Relaxed structures from a DFT study of Ru(EtCp)2 adsorbed on Ru(0001) precovered with 0.6 (EtCp) per nm²

They can include metastable forms and reference structures, such as a clean host or a free molecule. Learned potentials proposed many of the starting structures, and made any amorphous part.

A slab (C21H27Ru101), relaxed in rev-vdW-DF2 with the first 50 atoms held:
149
Lattice="13.5531 0 0 -6.7765 11.7373 0 0 0 30" pbc="T T F"
Ru 0 1.565 6
Ru 2.711 1.565 6
Ru 5.421 1.565 6
Ru 8.132 1.565 6
Ru 10.842 1.565 6
Ru -1.355 3.912 6
Ru 1.355 3.912 6
Ru 4.066 3.912 6
Ru 6.777 3.912 6
Ru 9.487 3.912 6
Ru -2.711 6.26 6
Ru 0 6.26 6
Ru 2.711 6.26 6
Ru 5.421 6.26 6
Ru 8.132 6.26 6
Ru -4.066 8.607 6
Ru -1.355 8.607 6
Ru 1.355 8.607 6
Ru 4.066 8.607 6
Ru 6.776 8.607 6
Ru -5.421 10.955 6
Ru -2.711 10.955 6
Ru 0 10.955 6
Ru 2.711 10.955 6
Ru 5.421 10.955 6
Ru 1.355 0.782 8.138
Ru 4.066 0.782 8.138
Ru 6.777 0.782 8.138
Ru 9.487 0.782 8.138
Ru 12.198 0.782 8.138
Ru 0 3.13 8.138
Ru 2.711 3.13 8.138
Ru 5.421 3.13 8.138
Ru 8.132 3.13 8.138
Ru 10.843 3.13 8.138
Ru -1.355 5.477 8.138
Ru 1.355 5.477 8.138
Ru 4.066 5.477 8.138
Ru 6.777 5.477 8.138
Ru 9.487 5.477 8.138
Ru -2.711 7.825 8.138
Ru 0 7.825 8.138
Ru 2.711 7.825 8.138
Ru 5.421 7.825 8.138
Ru 8.132 7.825 8.138
Ru -4.066 10.172 8.138
Ru -1.355 10.172 8.138
Ru 1.355 10.172 8.138
Ru 4.066 10.172 8.138
Ru 6.777 10.172 8.138
Ru -0.004 1.564 10.274
Ru 2.712 1.567 10.27
Ru 5.421 1.562 10.277
Ru 8.133 1.568 10.28
Ru 10.846 1.562 10.274
Ru -1.355 3.909 10.281
Ru 1.358 3.911 10.274
Ru 4.063 3.911 10.271
Ru 6.774 3.912 10.276
Ru 9.483 3.91 10.278
Ru -2.707 6.255 10.275
Ru 0.005 6.25 10.266
Ru 2.705 6.263 10.274
Ru 5.423 6.265 10.272
Ru 8.133 6.259 10.272
Ru -4.067 8.61 10.274
Ru -1.35 8.611 10.255
Ru 1.354 8.604 10.28
Ru 4.067 8.605 10.277
Ru 6.773 8.606 10.275
Ru -5.425 10.958 10.281
Ru -2.714 10.963 10.267
Ru -0.004 10.955 10.281
Ru 2.711 10.956 10.28
Ru 5.421 10.96 10.273
Ru 1.364 0.786 12.343
Ru 4.05 0.786 12.332
Ru 6.79 0.775 12.335
Ru 9.491 0.783 12.345
Ru 12.199 0.783 12.343
Ru 0.005 3.131 12.344
Ru 2.667 3.11 12.326
Ru 8.17 3.109 12.334
Ru 10.84 3.133 12.345
Ru -1.342 5.42 12.342
Ru 1.373 5.459 12.336
Ru 9.498 5.451 12.325
Ru -2.734 7.812 12.339
Ru 2.725 7.829 12.336
Ru 8.111 7.848 12.325
Ru 5.417 7.873 12.333
Ru -4.107 10.211 12.335
Ru 1.399 10.196 12.329
Ru 4.068 10.167 12.344
Ru 6.78 10.169 12.341
Ru 5.412 3.103 12.366
Ru 4.05 5.494 12.367
Ru 6.802 5.486 12.362
Ru 0.019 7.827 12.391
Ru -1.346 10.182 12.415
C 5.259 4.774 14.293
H 4.313 5.413 14.331
C -1.257 7.315 14.436
C -2.586 7.929 14.473
C -0.236 8.335 14.515
C -2.346 9.379 14.482
C -0.932 9.64 14.537
C 5.261 3.362 14.739
C 6.574 5.327 14.708
H -1.096 6.273 14.74
H 6.825 6.388 14.749
H 7.067 1.083 14.845
H 4.379 2.724 14.798
H -3.108 10.091 14.815
H 9.72 6.246 14.914
H 8.88 7.807 14.955
H 0.73 8.177 14.998
H -0.504 10.524 15.011
C -3.728 7.301 15.239
C 6.543 3.062 15.348
C 7.335 4.253 15.313
H 2.22 4.555 15.531
H 8.362 4.34 15.661
C 6.964 1.692 15.777
H 0.849 5.631 15.836
H 9.113 1.989 15.904
H 2.946 6.913 16.189
C 1.708 5.138 16.313
H 6.147 1.225 16.352
C 8.283 1.64 16.538
Ru 5.542 4.646 16.51
H 8.514 0.609 16.841
C -3.541 7.361 16.762
C 2.639 6.17 16.947
H 1.312 4.431 17.059
H -2.624 6.833 17.067
H -3.466 8.402 17.11
H 9.16 6.889 17.276
H 8.249 2.266 17.443
C 3.871 5.591 17.58
H 5.277 7.345 17.594
H 2.086 6.738 17.719
C 5.09 6.304 17.85
H 3.328 3.443 17.997
C 4.059 4.246 18.057
C 6.016 5.415 18.487
C 5.376 4.135 18.613
H 7.02 5.665 18.82
H 5.809 3.243 19.058

A slab (C21H27Ru101), relaxed in rev-vdW-DF2 with the first 50 atoms held:
149
Lattice="13.5531 0 0 -6.7765 11.7373 0 0 0 30" pbc="T T F"
Ru 0 1.565 6
Ru 2.711 1.565 6
Ru 5.421 1.565 6
Ru 8.132 1.565 6
Ru 10.842 1.565 6
Ru -1.355 3.912 6
Ru 1.355 3.912 6
Ru 4.066 3.912 6
Ru 6.777 3.912 6
Ru 9.487 3.912 6
Ru -2.711 6.26 6
Ru 0 6.26 6
Ru 2.711 6.26 6
Ru 5.421 6.26 6
Ru 8.132 6.26 6
Ru -4.066 8.607 6
Ru -1.355 8.607 6
Ru 1.355 8.607 6
Ru 4.066 8.607 6
Ru 6.776 8.607 6
Ru -5.421 10.955 6
Ru -2.711 10.955 6
Ru 0 10.955 6
Ru 2.711 10.955 6
Ru 5.421 10.955 6
Ru 1.355 0.782 8.138
Ru 4.066 0.782 8.138
Ru 6.777 0.782 8.138
Ru 9.487 0.782 8.138
Ru 12.198 0.782 8.138
Ru 0 3.13 8.138
Ru 2.711 3.13 8.138
Ru 5.421 3.13 8.138
Ru 8.132 3.13 8.138
Ru 10.843 3.13 8.138
Ru -1.355 5.477 8.138
Ru 1.355 5.477 8.138
Ru 4.066 5.477 8.138
Ru 6.777 5.477 8.138
Ru 9.487 5.477 8.138
Ru -2.711 7.825 8.138
Ru 0 7.825 8.138
Ru 2.711 7.825 8.138
Ru 5.421 7.825 8.138
Ru 8.132 7.825 8.138
Ru -4.066 10.172 8.138
Ru -1.355 10.172 8.138
Ru 1.355 10.172 8.138
Ru 4.066 10.172 8.138
Ru 6.777 10.172 8.138
Ru -0.003 1.563 10.274
Ru 2.705 1.563 10.261
Ru 5.419 1.56 10.257
Ru 8.14 1.567 10.257
Ru 10.845 1.56 10.286
Ru -1.357 3.914 10.277
Ru 1.35 3.912 10.284
Ru 4.067 3.91 10.272
Ru 6.783 3.913 10.267
Ru 9.485 3.91 10.285
Ru -2.71 6.266 10.268
Ru 0.005 6.26 10.282
Ru 2.711 6.26 10.284
Ru 5.423 6.263 10.27
Ru 8.126 6.264 10.286
Ru -4.066 8.608 10.275
Ru -1.355 8.605 10.278
Ru 1.356 8.607 10.282
Ru 4.069 8.606 10.272
Ru 6.776 8.607 10.279
Ru -5.422 10.956 10.265
Ru -2.715 10.96 10.271
Ru 0.002 10.963 10.276
Ru 2.712 10.958 10.27
Ru 5.422 10.952 10.279
Ru 9.499 0.746 12.332
Ru 1.329 0.769 12.338
Ru 12.209 0.753 12.337
Ru 0.029 3.1 12.332
Ru 2.664 3.138 12.33
Ru 8.134 3.126 12.328
Ru 1.385 5.477 12.336
Ru 4.056 5.5 12.336
Ru 6.777 5.509 12.335
Ru 0.019 7.848 12.338
Ru 2.712 7.825 12.344
Ru 5.422 7.824 12.345
Ru 8.127 7.835 12.342
Ru -2.722 7.873 12.328
Ru -1.355 10.126 12.323
Ru -4.081 10.164 12.335
Ru 1.37 10.162 12.337
Ru 4.063 10.172 12.344
Ru 6.784 10.171 12.344
Ru 4.054 0.773 12.416
Ru 6.78 0.765 12.39
Ru 10.848 3.102 12.364
Ru 5.418 3.154 12.354
Ru -1.335 5.497 12.364
Ru 9.467 5.484 12.37
C 10.709 4.815 14.28
H 9.69 5.341 14.315
C 6.505 2.143 14.444
C 4.743 0.594 14.538
C 6.216 0.725 14.509
C 4.182 1.916 14.489
C 5.265 2.918 14.486
C 10.853 3.411 14.74
C -1.615 5.51 14.738
H 3.175 2.156 14.841
H 7.462 2.575 14.765
H 10.063 2.659 14.757
H -1.491 6.592 14.772
H 4.276 4.775 14.95
H 6.877 0.011 15.003
H 1.32 4.62 15.022
H -2.541 11.474 14.982
H 6.033 4.83 15.071
C 5.157 4.194 15.291
C -1.415 3.283 15.387
C -0.753 4.551 15.404
H -3.989 7.779 15.511
H 0.727 6.976 15.561
H 7.955 8.491 15.705
H -1.006 2.35 15.77
C 0.639 4.821 15.88
H 7.757 6.053 16.025
C 8.756 7.959 16.239
C 0.878 6.246 16.373
Ru -2.659 4.704 16.504
H 0.9 4.084 16.658
H 1.914 6.365 16.722
C 5.051 3.937 16.801
C 8.233 6.649 16.825
H 4.141 3.368 17.044
H -4.411 8.629 17.022
H 5.913 3.356 17.165
H 0.199 6.501 17.202
H 5.019 4.886 17.357
H 8.313 3.772 17.527
C 9.272 5.806 17.505
H 7.429 6.866 17.553
C 9.161 4.402 17.793
C -3.006 6.236 18.017
H -2.605 7.244 17.952
C 10.345 3.97 18.475
C -2.346 5.11 18.613
H 10.551 2.964 18.828
H -1.37 5.12 19.091

A slab (C21H27Ru101), relaxed in rev-vdW-DF2 with the first 50 atoms held:
149
Lattice="13.5531 0 0 -6.7765 11.7373 0 0 0 30" pbc="T T F"
Ru 0 1.565 6
Ru 2.711 1.565 6
Ru 5.421 1.565 6
Ru 8.132 1.565 6
Ru 10.842 1.565 6
Ru -1.355 3.912 6
Ru 1.355 3.912 6
Ru 4.066 3.912 6
Ru 6.777 3.912 6
Ru 9.487 3.912 6
Ru -2.711 6.26 6
Ru 0 6.26 6
Ru 2.711 6.26 6
Ru 5.421 6.26 6
Ru 8.132 6.26 6
Ru -4.066 8.607 6
Ru -1.355 8.607 6
Ru 1.355 8.607 6
Ru 4.066 8.607 6
Ru 6.776 8.607 6
Ru -5.421 10.955 6
Ru -2.711 10.955 6
Ru 0 10.955 6
Ru 2.711 10.955 6
Ru 5.421 10.955 6
Ru 1.355 0.782 8.138
Ru 4.066 0.782 8.138
Ru 6.777 0.782 8.138
Ru 9.487 0.782 8.138
Ru 12.198 0.782 8.138
Ru 0 3.13 8.138
Ru 2.711 3.13 8.138
Ru 5.421 3.13 8.138
Ru 8.132 3.13 8.138
Ru 10.843 3.13 8.138
Ru -1.355 5.477 8.138
Ru 1.355 5.477 8.138
Ru 4.066 5.477 8.138
Ru 6.777 5.477 8.138
Ru 9.487 5.477 8.138
Ru -2.711 7.825 8.138
Ru 0 7.825 8.138
Ru 2.711 7.825 8.138
Ru 5.421 7.825 8.138
Ru 8.132 7.825 8.138
Ru -4.066 10.172 8.138
Ru -1.355 10.172 8.138
Ru 1.355 10.172 8.138
Ru 4.066 10.172 8.138
Ru 6.777 10.172 8.138
Ru -0.001 1.564 10.273
Ru 2.712 1.557 10.281
Ru 5.421 1.562 10.277
Ru 8.136 1.564 10.271
Ru 10.842 1.565 10.277
Ru -1.356 3.91 10.267
Ru 1.352 3.912 10.273
Ru 4.072 3.911 10.271
Ru 6.776 3.911 10.271
Ru 9.49 3.911 10.278
Ru -2.714 6.26 10.276
Ru 0.004 6.258 10.271
Ru 2.71 6.26 10.263
Ru 5.415 6.255 10.271
Ru 8.134 6.253 10.283
Ru -4.067 8.611 10.273
Ru -1.361 8.607 10.285
Ru 1.352 8.614 10.262
Ru 4.065 8.609 10.263
Ru 6.772 8.604 10.281
Ru -5.422 10.964 10.271
Ru -2.707 10.956 10.287
Ru 0.002 10.954 10.281
Ru 2.711 10.952 10.271
Ru 5.412 10.957 10.286
Ru 1.333 0.818 12.326
Ru 4.092 0.788 12.334
Ru 6.779 0.781 12.34
Ru 9.489 0.78 12.343
Ru 12.196 0.79 12.344
Ru -0.035 3.11 12.333
Ru 5.464 3.111 12.336
Ru 8.133 3.131 12.342
Ru 10.851 3.132 12.346
Ru 6.787 5.448 12.329
Ru 9.5 5.442 12.338
Ru -1.379 5.474 12.336
Ru -2.68 7.799 12.331
Ru 5.411 7.836 12.311
Ru 8.138 7.799 12.349
Ru -0.029 7.859 12.326
Ru -1.324 10.178 12.342
Ru 1.355 10.196 12.338
Ru 4.057 10.191 12.336
Ru 2.721 3.082 12.352
Ru 1.333 5.475 12.352
Ru 4.089 5.481 12.395
Ru 2.715 7.832 12.418
Ru -4.05 10.196 12.369
Ru 6.753 10.186 12.364
H 2.679 2.823 14.314
C 7.994 9.518 14.324
H 6.991 10.05 14.354
C 1.598 5.757 14.484
C 1.913 7.196 14.495
C 3.34 7.352 14.534
C 2.87 5.042 14.563
C 3.941 6.002 14.555
H 7.33 7.355 14.687
C 8.138 8.09 14.683
C -4.317 10.175 14.776
H 1.211 7.947 14.859
H -1.444 9.721 14.918
H -4.174 11.251 14.859
H 5.126 3.367 14.955
H 0.709 5.367 14.988
H 4.914 5.803 15.005
H 3.844 8.225 14.953
C 2.962 3.631 15.073
C -4.106 7.906 15.271
C -3.44 9.174 15.355
H -3.693 6.946 15.572
C 4.301 3.234 15.679
H 2.143 3.489 15.804
H -1.274 7.411 15.822
C -2.043 9.444 15.817
H 4.296 2.173 15.968
C -1.374 8.264 16.513
Ru -5.295 9.231 16.537
H -2.04 10.341 16.46
H 4.527 3.841 16.57
H 7.428 5.964 16.64
H -0.367 8.538 16.858
H -1.955 7.93 17.387
H 6.201 11.146 17.402
H 5.575 8.521 17.471
C 6.978 5.87 17.639
H 5.912 6.13 17.558
C 6.51 8.957 17.817
C 6.839 10.35 17.781
H 7.04 4.813 17.937
C -5.39 10.505 18.307
C 7.627 8.231 18.363
H -4.85 11.443 18.415
H 8.76 6.467 18.718
C 7.699 6.76 18.653
C -4.906 9.204 18.665
H -3.933 8.981 19.097
H 7.273 6.586 19.658

A slab (C21H27Ru101), relaxed in rev-vdW-DF2 with the first 50 atoms held:
149
Lattice="13.5531 0 0 -6.7765 11.7373 0 0 0 30" pbc="T T F"
Ru 0 1.565 6
Ru 2.711 1.565 6
Ru 5.421 1.565 6
Ru 8.132 1.565 6
Ru 10.842 1.565 6
Ru -1.355 3.912 6
Ru 1.355 3.912 6
Ru 4.066 3.912 6
Ru 6.777 3.912 6
Ru 9.487 3.912 6
Ru -2.711 6.26 6
Ru 0 6.26 6
Ru 2.711 6.26 6
Ru 5.421 6.26 6
Ru 8.132 6.26 6
Ru -4.066 8.607 6
Ru -1.355 8.607 6
Ru 1.355 8.607 6
Ru 4.066 8.607 6
Ru 6.776 8.607 6
Ru -5.421 10.955 6
Ru -2.711 10.955 6
Ru 0 10.955 6
Ru 2.711 10.955 6
Ru 5.421 10.955 6
Ru 1.355 0.782 8.138
Ru 4.066 0.782 8.138
Ru 6.777 0.782 8.138
Ru 9.487 0.782 8.138
Ru 12.198 0.782 8.138
Ru 0 3.13 8.138
Ru 2.711 3.13 8.138
Ru 5.421 3.13 8.138
Ru 8.132 3.13 8.138
Ru 10.843 3.13 8.138
Ru -1.355 5.477 8.138
Ru 1.355 5.477 8.138
Ru 4.066 5.477 8.138
Ru 6.777 5.477 8.138
Ru 9.487 5.477 8.138
Ru -2.711 7.825 8.138
Ru 0 7.825 8.138
Ru 2.711 7.825 8.138
Ru 5.421 7.825 8.138
Ru 8.132 7.825 8.138
Ru -4.066 10.172 8.138
Ru -1.355 10.172 8.138
Ru 1.355 10.172 8.138
Ru 4.066 10.172 8.138
Ru 6.777 10.172 8.138
Ru -0.005 1.567 10.252
Ru 2.717 1.567 10.256
Ru 5.426 1.56 10.284
Ru 8.13 1.567 10.28
Ru 10.843 1.563 10.278
Ru -1.359 3.915 10.271
Ru 1.354 3.913 10.271
Ru 4.061 3.912 10.271
Ru 6.773 3.91 10.272
Ru 9.483 3.914 10.277
Ru -2.71 6.257 10.276
Ru 0 6.264 10.276
Ru 2.704 6.262 10.283
Ru 5.419 6.268 10.278
Ru 8.136 6.259 10.284
Ru -4.07 8.604 10.278
Ru -1.351 8.603 10.271
Ru 1.35 8.604 10.275
Ru 4.066 8.607 10.274
Ru 6.777 8.611 10.274
Ru -5.423 10.952 10.256
Ru -2.711 10.954 10.279
Ru 0.001 10.952 10.28
Ru 2.706 10.955 10.271
Ru 5.422 10.957 10.28
Ru 6.787 0.747 12.344
Ru 1.37 0.787 12.345
Ru 4.076 0.758 12.324
Ru 9.464 0.786 12.332
Ru 2.676 3.131 12.316
Ru 8.168 3.112 12.331
Ru -0.001 3.166 12.333
Ru 10.82 3.15 12.336
Ru -1.353 5.469 12.343
Ru 1.344 5.472 12.341
Ru 9.523 5.485 12.34
Ru -2.714 7.823 12.341
Ru 0.001 7.823 12.346
Ru 2.699 7.825 12.339
Ru 5.408 7.839 12.325
Ru 8.156 7.816 12.329
Ru -4.04 10.15 12.334
Ru -1.359 10.168 12.342
Ru 1.353 10.168 12.34
Ru 4.035 10.154 12.328
Ru 12.184 0.784 12.413
Ru 5.41 3.103 12.36
Ru 4.038 5.491 12.364
Ru 6.798 5.479 12.36
Ru 6.765 10.147 12.457
C 5.287 4.705 14.313
H 4.342 5.331 14.353
C 12.29 0.161 14.542
C 1.079 0.494 14.453
C -0.227 1.156 14.466
C -5.973 10.785 14.504
C 6.158 10.559 14.604
C 5.303 3.279 14.719
C 6.602 5.253 14.723
H 7.038 0.964 14.802
H -0.362 2.193 14.785
H 4.425 2.637 14.784
H 6.864 6.31 14.772
H 5.72 8.455 14.875
H 3.476 9.71 14.856
H -5.239 10.074 14.893
H 11.315 0.361 14.986
H 1.935 0.923 14.983
C 6.595 2.973 15.309
C 7.38 4.17 15.287
C 5.571 9.411 15.415
H 2.332 4.064 15.54
H 8.411 4.264 15.619
C 7.018 1.599 15.723
H 9.171 1.873 15.694
C 4.095 9.572 15.764
H 0.821 4.905 15.912
H 2.709 6.457 16.3
H 3.711 8.673 16.27
H 6.161 9.321 16.349
H 6.237 1.151 16.36
C 8.387 1.529 16.388
C 1.75 4.519 16.357
H 3.924 10.435 16.425
Ru 5.59 4.512 16.52
H 8.622 0.494 16.673
C 2.529 5.648 17.031
H 1.479 3.726 17.071
H 8.429 2.155 17.294
C 3.842 5.235 17.633
H 5.014 7.156 17.633
H 1.907 6.096 17.828
C 4.967 6.097 17.881
H 3.589 3.034 18.053
C 4.213 3.924 18.1
C 6.015 5.332 18.49
C 5.546 3.982 18.623
H 6.986 5.709 18.799
H 6.101 3.15 19.049

A slab (C21H27Ru101), relaxed in rev-vdW-DF2 with the first 50 atoms held:
149
Lattice="13.5531 0 0 -6.7765 11.7373 0 0 0 30" pbc="T T F"
Ru 0 1.565 6
Ru 2.711 1.565 6
Ru 5.421 1.565 6
Ru 8.132 1.565 6
Ru 10.842 1.565 6
Ru -1.355 3.912 6
Ru 1.355 3.912 6
Ru 4.066 3.912 6
Ru 6.777 3.912 6
Ru 9.487 3.912 6
Ru -2.711 6.26 6
Ru 0 6.26 6
Ru 2.711 6.26 6
Ru 5.421 6.26 6
Ru 8.132 6.26 6
Ru -4.066 8.607 6
Ru -1.355 8.607 6
Ru 1.355 8.607 6
Ru 4.066 8.607 6
Ru 6.776 8.607 6
Ru -5.421 10.955 6
Ru -2.711 10.955 6
Ru 0 10.955 6
Ru 2.711 10.955 6
Ru 5.421 10.955 6
Ru 1.355 0.782 8.138
Ru 4.066 0.782 8.138
Ru 6.777 0.782 8.138
Ru 9.487 0.782 8.138
Ru 12.198 0.782 8.138
Ru 0 3.13 8.138
Ru 2.711 3.13 8.138
Ru 5.421 3.13 8.138
Ru 8.132 3.13 8.138
Ru 10.843 3.13 8.138
Ru -1.355 5.477 8.138
Ru 1.355 5.477 8.138
Ru 4.066 5.477 8.138
Ru 6.777 5.477 8.138
Ru 9.487 5.477 8.138
Ru -2.711 7.825 8.138
Ru 0 7.825 8.138
Ru 2.711 7.825 8.138
Ru 5.421 7.825 8.138
Ru 8.132 7.825 8.138
Ru -4.066 10.172 8.138
Ru -1.355 10.172 8.138
Ru 1.355 10.172 8.138
Ru 4.066 10.172 8.138
Ru 6.777 10.172 8.138
Ru 0.005 1.563 10.271
Ru 2.709 1.562 10.269
Ru 5.42 1.565 10.278
Ru 8.133 1.564 10.274
Ru 10.839 1.561 10.274
Ru -1.352 3.914 10.262
Ru 1.349 3.907 10.276
Ru 4.067 3.911 10.274
Ru 6.773 3.906 10.284
Ru 9.486 3.915 10.272
Ru -2.717 6.266 10.264
Ru 0 6.264 10.263
Ru 2.712 6.258 10.284
Ru 5.416 6.259 10.264
Ru 8.129 6.26 10.289
Ru -4.06 8.612 10.285
Ru -1.358 8.602 10.272
Ru 1.349 8.61 10.276
Ru 4.064 8.61 10.278
Ru 6.776 8.612 10.271
Ru 5.422 10.95 10.286
Ru -5.42 10.953 10.27
Ru -2.71 10.956 10.277
Ru -0.001 10.955 10.273
Ru 2.706 10.955 10.274
Ru 1.398 0.759 12.336
Ru 4.064 0.783 12.341
Ru 6.779 0.778 12.342
Ru 9.45 0.763 12.336
Ru 2.737 3.127 12.335
Ru 5.41 3.109 12.342
Ru 8.121 3.098 12.33
Ru 1.39 5.506 12.322
Ru 4.041 5.476 12.337
Ru 9.491 5.494 12.318
Ru 0 7.843 12.337
Ru 2.708 7.828 12.343
Ru -2.685 7.853 12.333
Ru 5.368 7.856 12.321
Ru -4.056 10.188 12.339
Ru -1.353 10.173 12.343
Ru 1.357 10.172 12.342
Ru 4.054 10.16 12.339
Ru 6.778 10.171 12.333
Ru 12.203 0.734 12.352
Ru 0.027 3.132 12.385
Ru 10.826 3.123 12.351
Ru -1.348 5.483 12.417
Ru 6.78 5.46 12.374
Ru 8.151 7.834 12.376
H 6.169 5.804 14.222
H 12.169 0.461 14.302
H 7.542 8.18 14.274
C 11.125 3.392 14.482
C -0.086 3.638 14.545
C -2.112 4.832 14.488
C -0.685 4.987 14.523
C -1.155 2.677 14.556
C 7.207 5.935 14.672
C 7.906 7.212 14.727
H 1.104 1.014 14.871
H 5.456 3.599 14.937
H -2.81 5.579 14.866
H -0.177 5.857 14.941
H 10.245 3.003 15.002
H 0.896 3.445 14.979
C 12.494 1.264 15.054
H 7.902 3.061 15.151
C 0.295 0.85 15.609
C 7.726 5.091 15.724
H 11.699 1.122 15.811
C 8.848 7.147 15.809
C 5.906 3.309 15.905
C 7.393 3.649 15.949
H 4.425 8.445 15.872
H -6.474 11.515 15.854
H 5.749 2.226 16.018
H -4.013 7.938 16.091
C 8.734 5.85 16.409
H 0.544 1.424 16.516
Ru 6.813 6.917 16.584
H 5.353 3.837 16.695
C 4.948 8.047 16.74
H 7.835 3.322 16.905
H 4.052 5.998 16.963
H 9.327 5.483 17.246
C 4.756 6.748 17.317
H 6.349 9.715 17.311
C 5.969 8.713 17.495
C 5.658 6.597 18.426
C 6.405 7.822 18.53
H 5.511 4.505 18.839
H 7.171 8.03 19.273
C 5.728 5.441 19.376
H 6.756 5.351 19.764
H 3.71 5.67 20.177
C 4.744 5.604 20.544
H 4.956 6.522 21.111
H 4.809 4.752 21.235
